Relaxed surfaces of Ta3AlC2 (P63/mmc)

Miller indices refer to the conventional cell with roughly a = 3.1 Å, c = 19.1 Å. A slab's termination, or an adsorbate's site, needn't be the most stable one. Unless it was free, the lattice is the bulk crystal's, which may come from another functional.

A (0001) slab (2 Al, 4 C and 6 Ta atoms), relaxed in RPBE with the first 6 atoms held:
12
Lattice="3.1146 0 0 -1.5573 2.6974 0 0 0 32.0121" pbc="T T F"
Al 0 0 6.192
Ta 0 1.798 8.446
C 1.557 0.899 9.713
Ta 0 0 11.041
C 0 1.798 12.361
Ta 1.557 0.899 13.631
Al 0 0 15.89
Ta 1.557 0.899 18.126
C 0 1.798 19.385
Ta 0 0 20.726
C 1.557 0.899 22.053
Ta 0 1.798 23.25

A (0001) slab with CO added as an adsorbate (8 Al, 17 C, 1 O and 24 Ta atoms), relaxed in RPBE with the first 24 atoms held:
50
Lattice="6.2293 0 0 -3.1146 5.3947 0 0 0 32.0121" pbc="T T F"
Al 0 0 6.192
Al 3.115 0 6.192
Al -1.557 2.697 6.192
Al 1.557 2.697 6.192
Ta 0 1.798 8.446
Ta 3.115 1.798 8.446
Ta -1.557 4.496 8.446
Ta 1.557 4.496 8.446
C 1.557 0.899 9.713
C 4.672 0.899 9.713
C 0 3.596 9.713
C 3.115 3.596 9.713
Ta 0 0 11.041
Ta 3.115 0 11.041
Ta -1.557 2.697 11.041
Ta 1.557 2.697 11.041
C 0 1.798 12.361
C 3.115 1.798 12.361
C -1.557 4.496 12.361
C 1.557 4.496 12.361
Ta 1.557 0.899 13.631
Ta 4.672 0.899 13.631
Ta 0 3.596 13.631
Ta 3.115 3.596 13.631
Al -1.555 2.695 15.89
Al 1.561 2.695 15.889
Al -3.111 5.392 15.89
Al 0.003 5.393 15.89
Ta 1.561 0.894 18.138
Ta 4.677 0.896 18.131
Ta 0.001 3.595 18.135
Ta 3.12 3.596 18.138
C 0.006 1.789 19.398
C 3.131 1.788 19.399
C -1.547 4.49 19.402
C 1.568 4.494 19.398
Ta -1.53 2.687 20.73
Ta 1.569 2.69 20.691
Ta -3.104 5.388 20.743
Ta 0.023 5.376 20.73
C 1.56 0.899 22.047
C 0.019 3.585 22.037
C 3.116 3.594 22.047
C 4.684 0.892 22.094
Ta 3.101 1.806 23.241
Ta 0.018 1.811 23.319
Ta -1.614 4.528 23.341
Ta 1.554 4.473 23.319
C -2.928 5.287 24.681
O 5.344 0.511 25.107

A (0001) slab with CO added as an adsorbate (8 Al, 17 C, 1 O and 24 Ta atoms), relaxed in RPBE with the first 24 atoms held:
50
Lattice="6.2293 0 0 -3.1146 5.3947 0 0 0 32.0121" pbc="T T F"
Al 0 0 6.192
Al 3.115 0 6.192
Al -1.557 2.697 6.192
Al 1.557 2.697 6.192
Ta 0 1.798 8.446
Ta 3.115 1.798 8.446
Ta -1.557 4.496 8.446
Ta 1.557 4.496 8.446
C 1.557 0.899 9.713
C 4.672 0.899 9.713
C 0 3.596 9.713
C 3.115 3.596 9.713
Ta 0 0 11.041
Ta 3.115 0 11.041
Ta -1.557 2.697 11.041
Ta 1.557 2.697 11.041
C 0 1.798 12.361
C 3.115 1.798 12.361
C -1.557 4.496 12.361
C 1.557 4.496 12.361
Ta 1.557 0.899 13.631
Ta 4.672 0.899 13.631
Ta 0 3.596 13.631
Ta 3.115 3.596 13.631
Al 0.002 0.001 15.891
Al 3.113 0.001 15.891
Al -1.557 2.697 15.891
Al 1.557 2.695 15.89
Ta 1.557 0.896 18.136
Ta 4.672 0.902 18.132
Ta -0.002 3.597 18.129
Ta 3.116 3.597 18.129
C -0.002 1.797 19.396
C 3.117 1.797 19.396
C -1.557 4.493 19.395
C 1.557 4.499 19.393
Ta 1.557 2.697 20.701
Ta 0.004 5.391 20.736
Ta 3.111 5.391 20.736
Ta 4.672 2.694 20.752
C 1.557 0.917 22.007
C 4.672 0.894 22.095
C 0.026 3.595 22.052
C 3.088 3.595 22.052
Ta 1.557 4.47 23.249
Ta 0.021 1.801 23.297
Ta 3.094 1.801 23.297
Ta -1.557 4.531 23.303
C 1.557 0.57 24.753
O 1.557 1.733 25.266
